Relaxed crystal structures

NaGd(SO4)2·H2O (P3221), relaxed in r2SCAN+rVV10:
{"group": "P3_221", "cell": {"a": 6.853, "c": 12.666}, "sites": [["Na", "3a", 0.4707, 0, "2/3"], ["Gd", "3b", 0.4351, 0, "1/6"], ["H", "6c", 0.048, 0.954, 0.4578], ["S", "6c", 0.013, 0.4545, 0.5907], ["O", "3b", 0.0836, 0, "1/6"], ["O", "6c", 0.1262, 0.6197, 0.1521], ["O", "6c", 0.1289, 0.385, 0.0078], ["O", "6c", 0.1331, 0.6463, 0.6642], ["O", "6c", 0.1704, 0.4102, 0.5299]]}

CoSO4·H2O (C2/c), relaxed in r2SCAN+rVV10:
{"group": "C2/c", "cell": {"a": 6.893, "b": 7.597, "c": 7.48, "beta": 118.55}, "sites": [["Co", "4b", 0, 0.5, 0], ["S", "4e", 0, 0.1553, 0.25], ["O", "8f", 0.1719, 0.0446, 0.4073], ["O", "8f", 0.1036, 0.2693, 0.1565], ["O", "4e", 0, 0.6383, 0.25], ["H", "8f", 0.1318, 0.7139, 0.2971]]}

CoSO3·H2O (P21/c), relaxed in r2SCAN+rVV10:
{"group": "P2_1/n", "cell": {"a": 5.558, "b": 12.319, "c": 4.679, "beta": 90.09}, "sites": [["Co", "4e", 0.7042, 0.7258, 0.8708], ["S", "4e", 0.704, 0.8953, 0.4505], ["O", "4e", 0.7022, 0.8614, 0.1428], ["O", "4e", 0.9181, 0.8319, 0.5975], ["O", "4e", 0.4917, 0.8311, 0.5984], ["O", "4e", 0.2011, 0.8967, 0.0716], ["H", "4e", 0.063, 0.8928, -0.0569], ["H", "4e", 0.3415, 0.8944, 0.9474]]}

Co2O2(SO4)·2H2O (I-4), relaxed in r2SCAN+rVV10:
{"group": "I-4", "cell": {"a": 7.526, "c": 9.445}, "sites": [["Co", "8g", 0.1295, 0.1305, 0.0995], ["S", "4f", 0, 0.5, -0.005], ["O", "8g", 0.1152, -0.1157, 0.0963], ["O", "8g", 0.3871, 0.1144, 0.0941], ["O", "8g", 0.3912, -0.1187, -0.0881], ["O", "8g", 0.1397, 0.1474, 0.303], ["H", "8g", 0.2376, 0.2277, 0.3322], ["H", "8g", 0.0321, 0.2048, 0.3388]]}

Co2O2(SO4)·3H2O (C2/c), relaxed in r2SCAN+rVV10:
{"group": "C2/c", "cell": {"a": 11.873, "b": 11.911, "c": 9.551, "beta": 119.24}, "sites": [["Co", "8f", 0.0355, 0.2545, 0.1306], ["Co", "8f", -0.1263, 0.0928, 0.1373], ["S", "8f", 0.3277, 0.1735, 0.2684], ["O", "8f", -0.1131, 0.2483, 0.1478], ["O", "8f", 0.0303, 0.1009, 0.1413], ["O", "8f", -0.0609, 0.2586, -0.1165], ["O", "8f", 0.2175, 0.2462, 0.1573], ["O", "8f", 0.2893, 0.0969, 0.3637], ["O", "8f", 0.3638, 0.1002, 0.1725], ["O", "8f", 0.0294, 0.4186, 0.113], ["O", "8f", -0.1238, -0.0701, 0.1394], ["O", "8f", -0.2196, 0.0904, -0.0916], ["H", "8f", -0.2853, 0.1505, -0.1175], ["H", "8f", -0.2648, 0.0181, -0.1222], ["H", "8f", -0.2031, -0.1134, 0.0988], ["H", "8f", -0.0706, -0.1027, 0.0983], ["H", "8f", -0.0594, 0.4387, 0.0339], ["H", "8f", 0.0604, 0.4761, 0.1967]]}

Co2O2(SO4)·3H2O (P-1), relaxed in r2SCAN+rVV10:
{"group": "P-1", "cell": {"a": 8.384, "b": 8.803, "c": 9.825, "alpha": 115, "beta": 108.99, "gamma": 89.79}, "sites": [["Co", "2i", -0.2369, 0.2862, 0.1323], ["Co", "2i", -0.2648, 0.211, 0.3734], ["Co", "2i", -0.2123, -0.0364, 0.1135], ["Co", "2i", 0.0425, 0.2278, 0.3334], ["S", "2i", 0.1177, 0.519, 0.251], ["S", "2i", -0.4705, -0.1534, 0.2237], ["O", "2i", -0.3595, 0.1244, 0.1501], ["O", "2i", -0.1311, 0.3594, 0.3514], ["O", "2i", -0.082, 0.1353, 0.113], ["O", "2i", -0.1047, 0.0725, 0.332], ["O", "2i", -0.3524, 0.18, -0.1102], ["O", "2i", -0.1613, 0.3076, 0.6148], ["O", "2i", -0.0704, 0.4699, 0.1631], ["O", "2i", -0.4198, 0.0234, 0.3503], ["O", "2i", 0.1855, 0.3957, 0.322], ["O", "2i", -0.3526, -0.2005, 0.1275], ["O", "2i", 0.2023, 0.5032, 0.1389], ["O", "2i", -0.4587, -0.2689, 0.2976], ["O", "2i", -0.4258, 0.4212, 0.1524], ["O", "2i", -0.4279, 0.3723, 0.4064], ["O", "2i", -0.0422, -0.1837, 0.088], ["O", "2i", 0.2112, 0.0777, 0.3237], ["O", "2i", -0.326, -0.139, -0.1183], ["O", "2i", 0.1484, 0.3188, 0.5575], ["H", "2i", -0.4514, -0.1349, -0.1354], ["H", "2i", 0.151, 0.4434, 0.6016], ["H", "2i", -0.3077, -0.2539, -0.1789], ["H", "2i", 0.2617, 0.2872, 0.5921], ["H", "2i", -0.5272, 0.3583, 0.0543], ["H", "2i", -0.3616, 0.4725, 0.5071], ["H", "2i", -0.4332, 0.5451, 0.1921], ["H", "2i", -0.443, 0.4085, 0.3215], ["H", "2i", -0.0907, -0.3051, 0.0344], ["H", "2i", 0.0081, -0.1654, 0.0156], ["H", "2i", 0.1582, -0.0349, 0.2954], ["H", "2i", 0.2638, 0.063, 0.2441]]}

Co2O2(SO4)·3H2O (P1), no spin, relaxed in r2SCAN+rVV10:
{"group": "P1", "cell": {"a": 6.98, "b": 7.824, "c": 7.525, "alpha": 103.8, "beta": 58.73, "gamma": 84.79}, "sites": [["Co", "1a", 0.2375, -0.0105, 0.0078], ["Co", "1a", 0.0506, -0.1721, -0.2007], ["Co", "1a", -0.0366, 0.196, -0.067], ["Co", "1a", -0.2248, 0.0252, 0.2452], ["S", "1a", 0.0201, 0.0113, 0.4892], ["S", "1a", 0.5391, -0.3849, -0.3578], ["O", "1a", -0.211, 0.0249, -0.0112], ["O", "1a", -0.0314, 0.1785, 0.1696], ["O", "1a", 0.0401, -0.1613, 0.0511], ["O", "1a", 0.2193, -0.0015, -0.2249], ["O", "1a", 0.2251, -0.0044, 0.2718], ["O", "1a", -0.1983, 0.0311, 0.4953], ["O", "1a", 0.0572, -0.1544, -0.4593], ["O", "1a", -0.0053, 0.18, -0.3474], ["O", "1a", 0.5128, -0.2186, -0.1874], ["O", "1a", 0.3307, -0.3682, -0.3697], ["O", "1a", 0.7408, -0.4011, -0.577], ["O", "1a", 0.573, -0.5434, -0.2972], ["O", "1a", 0.4474, 0.1497, -0.0531], ["O", "1a", 0.1532, 0.3713, -0.102], ["O", "1a", -0.3131, 0.399, 0.0998], ["O", "1a", -0.4994, 0.2261, 0.4335], ["O", "1a", -0.4114, -0.1474, 0.3189], ["O", "1a", -0.1328, -0.3551, -0.1725], ["H", "1a", 0.5508, 0.121, -0.004], ["H", "1a", 0.5563, 0.1102, -0.2143], ["H", "1a", 0.2447, 0.3508, -0.0418], ["H", "1a", 0.0805, 0.5012, -0.04], ["H", "1a", -0.3236, 0.4686, 0.2333], ["H", "1a", -0.3008, 0.4827, 0.0196], ["H", "1a", -0.4967, 0.3037, 0.5562], ["H", "1a", -0.6523, 0.2044, 0.4945], ["H", "1a", -0.555, -0.0915, 0.467], ["H", "1a", -0.3274, -0.2395, 0.3426], ["H", "1a", -0.2783, -0.2918, -0.1493], ["H", "1a", -0.0567, -0.4508, -0.3147]]}

Co2O2(SO4)·3H2O (I41), no spin, relaxed in r2SCAN+rVV10:
{"group": "I4_1", "cell": {"a": 8.803, "c": 15.071}, "sites": [["Co", "8b", 0.1495, -0.0507, 0.0658], ["Co", "8b", 0.0504, 0.1476, -0.0639], ["S", "4a", 0, 0, 0.2527], ["S", "4a", 0, 0, -0.2501], ["O", "8b", -0.0467, -0.1323, 0.0584], ["O", "8b", 0.1333, -0.0471, -0.0558], ["O", "8b", 0.1336, -0.0388, 0.1966], ["O", "8b", 0.0371, 0.1348, -0.1947], ["O", "8b", 0.0337, -0.3673, -0.0582], ["O", "8b", 0.368, 0.0336, 0.0611], ["O", "8b", 0.2387, -0.2467, 0.0741], ["O", "8b", 0.2449, 0.24, -0.0806], ["O", "8b", 0.5558, -0.3498, 0.053], ["H", "8b", 0.188, -0.2936, 0.1253], ["H", "8b", 0.2924, 0.1627, -0.1205], ["H", "8b", 0.3478, -0.2638, 0.0781], ["H", "8b", 0.225, 0.3277, -0.1214], ["H", "8b", 0.5964, -0.4516, 0.0577], ["H", "8b", 0.5991, -0.3083, -0.0013]]}

Co2O2(SO4)·3H2O (Cc), no spin, relaxed in r2SCAN+rVV10:
{"group": "Ia", "cell": {"a": 8.927, "b": 15.013, "c": 8.753, "beta": 89.6}, "sites": [["Co", "4a", -0.0505, -0.0592, 0.1485], ["Co", "4a", 0.0498, -0.0581, -0.1495], ["Co", "4a", 0.1483, -0.1891, 0.0462], ["Co", "4a", -0.1456, -0.1896, -0.0527], ["S", "4a", -0.0014, 0.1279, -0.0012], ["S", "4a", 0.0066, -0.3769, -0.0062], ["O", "4a", -0.1323, -0.067, -0.0477], ["O", "4a", 0.131, -0.0667, 0.0455], ["O", "4a", -0.0452, -0.1819, 0.1307], ["O", "4a", 0.0467, -0.1807, -0.1365], ["O", "4a", -0.0371, 0.0734, 0.1357], ["O", "4a", 0.0366, 0.0714, -0.136], ["O", "4a", 0.139, -0.3209, 0.0288], ["O", "4a", -0.1253, -0.3195, -0.0428], ["O", "4a", 0.0367, -0.0651, 0.3603], ["O", "4a", -0.0294, -0.066, -0.3728], ["O", "4a", -0.373, -0.1889, 0.0267], ["O", "4a", 0.3651, -0.1837, -0.0397], ["O", "4a", -0.2454, -0.053, 0.234], ["O", "4a", 0.24, -0.0407, -0.2446], ["O", "4a", 0.2437, -0.2062, 0.2382], ["O", "4a", -0.2323, -0.2034, -0.2503], ["O", "4a", -0.3286, -0.0633, 0.5349], ["O", "4a", -0.5686, -0.1573, 0.6134], ["H", "4a", -0.2941, -0.0045, 0.1776], ["H", "4a", -0.2708, -0.0473, 0.3437], ["H", "4a", -0.1654, -0.2507, -0.294], ["H", "4a", -0.3333, -0.2272, -0.2521], ["H", "4a", 0.17, -0.2457, 0.2896], ["H", "4a", 0.3294, -0.2456, 0.2178], ["H", "4a", 0.2904, -0.0022, -0.1676], ["H", "4a", 0.2172, 0.0009, -0.334], ["H", "4a", -0.4315, -0.0849, 0.5542], ["H", "4a", -0.2697, -0.1164, 0.5551], ["H", "4a", -0.6209, -0.1739, 0.5213], ["H", "4a", -0.6359, -0.1158, 0.6667]]}

Co2O2(SO4)·3H2O (Cc), relaxed in r2SCAN+rVV10:
{"group": "Ia", "cell": {"a": 8.927, "b": 15.013, "c": 8.753, "beta": 89.6}, "sites": [["Co", "4a", -0.0505, -0.0592, 0.1485], ["Co", "4a", 0.0498, -0.0581, -0.1495], ["Co", "4a", 0.1483, -0.1891, 0.0462], ["Co", "4a", -0.1456, -0.1896, -0.0527], ["S", "4a", -0.0014, 0.1279, -0.0012], ["S", "4a", 0.0066, -0.3769, -0.0062], ["O", "4a", -0.1323, -0.067, -0.0477], ["O", "4a", 0.131, -0.0667, 0.0455], ["O", "4a", -0.0452, -0.1819, 0.1307], ["O", "4a", 0.0467, -0.1807, -0.1365], ["O", "4a", -0.0371, 0.0734, 0.1357], ["O", "4a", 0.0366, 0.0714, -0.136], ["O", "4a", 0.139, -0.3209, 0.0288], ["O", "4a", -0.1253, -0.3195, -0.0428], ["O", "4a", 0.0367, -0.0651, 0.3603], ["O", "4a", -0.0294, -0.066, -0.3728], ["O", "4a", -0.373, -0.1889, 0.0267], ["O", "4a", 0.3651, -0.1837, -0.0397], ["O", "4a", -0.2454, -0.053, 0.234], ["O", "4a", 0.24, -0.0407, -0.2446], ["O", "4a", 0.2437, -0.2062, 0.2382], ["O", "4a", -0.2322, -0.2034, -0.2503], ["O", "4a", -0.3286, -0.0633, 0.5349], ["O", "4a", -0.5686, -0.1573, 0.6134], ["H", "4a", -0.2941, -0.0045, 0.1776], ["H", "4a", -0.2708, -0.0473, 0.3437], ["H", "4a", -0.1654, -0.2507, -0.294], ["H", "4a", -0.3333, -0.2272, -0.2521], ["H", "4a", 0.17, -0.2457, 0.2896], ["H", "4a", 0.3294, -0.2456, 0.2178], ["H", "4a", 0.2904, -0.0022, -0.1676], ["H", "4a", 0.2172, 0.0009, -0.334], ["H", "4a", -0.4315, -0.0848, 0.5542], ["H", "4a", -0.2697, -0.1164, 0.5551], ["H", "4a", -0.6209, -0.1739, 0.5213], ["H", "4a", -0.6359, -0.1158, 0.6667]]}

Co2O2(SO4)·3H2O (Cc), relaxed in HSE06:
{"group": "Ia", "cell": {"a": 9.114, "b": 15.132, "c": 8.88, "beta": 89.07}, "sites": [["Co", "4a", -0.0505, -0.0597, 0.1485], ["Co", "4a", 0.0505, -0.0568, -0.1438], ["Co", "4a", 0.1474, -0.1883, 0.0472], ["Co", "4a", -0.1367, -0.1902, -0.0499], ["S", "4a", -0.006, 0.1267, 0.0011], ["S", "4a", 0.0081, -0.3759, -0.0055], ["O", "4a", -0.1277, -0.0689, -0.0447], ["O", "4a", 0.1281, -0.0667, 0.048], ["O", "4a", -0.0425, -0.1815, 0.1307], ["O", "4a", 0.0501, -0.1787, -0.1321], ["O", "4a", -0.0377, 0.0713, 0.1354], ["O", "4a", 0.0284, 0.0703, -0.1322], ["O", "4a", 0.1374, -0.3194, 0.0223], ["O", "4a", -0.1215, -0.3183, -0.0356], ["O", "4a", 0.033, -0.0676, 0.3617], ["O", "4a", -0.0232, -0.0688, -0.3731], ["O", "4a", -0.3808, -0.186, 0.0258], ["O", "4a", 0.3623, -0.1806, -0.0338], ["O", "4a", -0.2428, -0.0525, 0.2321], ["O", "4a", 0.2356, -0.0349, -0.2395], ["O", "4a", 0.2402, -0.21, 0.2339], ["O", "4a", -0.2231, -0.2058, -0.2419], ["O", "4a", -0.3281, -0.0656, 0.5334], ["O", "4a", -0.5764, -0.1506, 0.6072], ["H", "4a", -0.2928, -0.0064, 0.1751], ["H", "4a", -0.2693, -0.0468, 0.3392], ["H", "4a", -0.1577, -0.2512, -0.2888], ["H", "4a", -0.3206, -0.2306, -0.2372], ["H", "4a", 0.1689, -0.2484, 0.287], ["H", "4a", 0.3231, -0.2488, 0.2107], ["H", "4a", 0.2863, 0.0026, -0.1651], ["H", "4a", 0.214, 0.0051, -0.3277], ["H", "4a", -0.4279, -0.0883, 0.5515], ["H", "4a", -0.2674, -0.1177, 0.5441], ["H", "4a", -0.6357, -0.1618, 0.5204], ["H", "4a", -0.6338, -0.1091, 0.6676]]}

Co2O2(SO4)·3H2O (P1), relaxed in r2SCAN+rVV10:
{"group": "P1", "cell": {"a": 7.564, "b": 7.541, "c": 7.646, "alpha": 72.9, "beta": 56.95, "gamma": 91.1}, "sites": [["Co", "1a", 0.0513, 0.0841, 0.158], ["Co", "1a", -0.2119, -0.1824, 0.1605], ["Co", "1a", 0.2223, -0.0764, -0.1571], ["Co", "1a", -0.0362, 0.1737, -0.1508], ["S", "1a", 0.5086, 0.0082, -0.0014], ["S", "1a", 0.0091, 0.4995, 0.0008], ["O", "1a", 0.0361, -0.1604, 0.1528], ["O", "1a", -0.1949, 0.0639, 0.1618], ["O", "1a", 0.2031, 0.1618, -0.1464], ["O", "1a", -0.028, -0.0708, -0.1441], ["O", "1a", 0.3176, 0.0728, 0.1471], ["O", "1a", -0.462, -0.1584, 0.1384], ["O", "1a", 0.0431, 0.3481, 0.1471], ["O", "1a", -0.1882, -0.436, 0.1387], ["O", "1a", 0.4803, -0.0596, -0.1519], ["O", "1a", -0.2995, 0.1675, -0.1421], ["O", "1a", 0.206, -0.3417, -0.1447], ["O", "1a", -0.0202, 0.4311, -0.1476], ["O", "1a", -0.1022, 0.0119, 0.4811], ["O", "1a", -0.4033, -0.3155, 0.4828], ["O", "1a", 0.3947, 0.0216, -0.4842], ["O", "1a", 0.1333, 0.2607, -0.4747], ["O", "1a", 0.1345, 0.6057, 0.3983], ["O", "1a", 0.7425, 0.6521, -0.2591], ["H", "1a", -0.1295, -0.1247, 0.5722], ["H", "1a", -0.246, 0.0387, 0.5588], ["H", "1a", 0.5517, 0.0444, -0.5994], ["H", "1a", 0.3444, 0.1336, -0.529], ["H", "1a", -0.3486, -0.3443, 0.5765], ["H", "1a", -0.5544, -0.3116, 0.5805], ["H", "1a", 0.1355, 0.4011, -0.5419], ["H", "1a", 0.0564, 0.1841, -0.5072], ["H", "1a", 0.0927, 0.6773, 0.3003], ["H", "1a", 0.2758, 0.6793, 0.3363], ["H", "1a", 0.8422, 0.5738, -0.2541], ["H", "1a", 0.6405, 0.6476, -0.1081]]}

Co2(SO4)(OH)4·H2O (C2/c), relaxed in r2SCAN+rVV10:
{"group": "C2/c", "cell": {"a": 7.86, "b": 7.804, "c": 11.476, "beta": 108.78}, "sites": [["Co", "4a", 0, 0, 0], ["Co", "4d", 0.25, 0.25, 0.5], ["S", "4e", 0, 0.1328, 0.25], ["O", "8f", 0.0748, 0.0221, 0.1738], ["O", "8f", -0.1458, 0.2442, 0.1739], ["O", "8f", -0.2538, 0.4899, 0.0171], ["O", "8f", 0.0203, 0.7596, 0.0193], ["O", "4e", 0, 0.6293, 0.25], ["H", "8f", -0.095, 0.5542, 0.2014], ["H", "8f", 0.0326, 0.7303, 0.1049], ["H", "8f", -0.2136, 0.5576, -0.0399]]}

Co2O2(SO4)·3H2O (P-1), relaxed in r2SCAN+rVV10:
{"group": "P-1", "cell": {"a": 7.033, "b": 13.947, "c": 7.614, "alpha": 90.82, "beta": 58.33, "gamma": 94.56}, "sites": [["Co", "2i", 0.2434, -0.2149, -0.0925], ["Co", "2i", 0.0153, -0.306, -0.2493], ["Co", "2i", 0.0221, -0.112, -0.2389], ["Co", "2i", -0.212, -0.2209, 0.1318], ["S", "2i", 0.0192, -0.2103, 0.3875], ["S", "2i", 0.4039, -0.4069, -0.2918], ["O", "2i", -0.1979, -0.2134, -0.1196], ["O", "2i", 0.0285, -0.1211, 0.0008], ["O", "2i", 0.0044, -0.302, -0.0027], ["O", "2i", 0.2313, -0.2018, -0.3296], ["O", "2i", 0.2242, -0.2001, 0.176], ["O", "2i", -0.1883, -0.2127, 0.3792], ["O", "2i", 0.0241, -0.2964, -0.5099], ["O", "2i", 0.0196, -0.1197, -0.5017], ["O", "2i", 0.4316, -0.3187, -0.1821], ["O", "2i", 0.2627, -0.3819, -0.3806], ["O", "2i", 0.6221, -0.4256, -0.4595], ["O", "2i", 0.2826, -0.486, -0.1395], ["O", "2i", 0.5292, -0.1332, -0.2163], ["O", "2i", 0.2551, -0.0058, -0.3797], ["O", "2i", -0.2015, -0.0181, -0.111], ["O", "2i", -0.4643, -0.1388, 0.2832], ["O", "2i", -0.4275, -0.3314, 0.2297], ["O", "2i", -0.2021, -0.412, -0.178], ["H", "2i", 0.6146, -0.1648, -0.1643], ["H", "2i", 0.5989, -0.1576, -0.3557], ["H", "2i", 0.3259, 0.0286, -0.3125], ["H", "2i", 0.1901, 0.0432, -0.4162], ["H", "2i", -0.1335, 0.0391, -0.0713], ["H", "2i", -0.2549, 0.0054, -0.1948], ["H", "2i", -0.5714, -0.1645, 0.4288], ["H", "2i", -0.5508, -0.1479, 0.2162], ["H", "2i", -0.5527, -0.3379, 0.3761], ["H", "2i", -0.3521, -0.3905, 0.2145], ["H", "2i", -0.3467, -0.387, -0.1277], ["H", "2i", -0.2204, -0.4587, -0.0726]]}
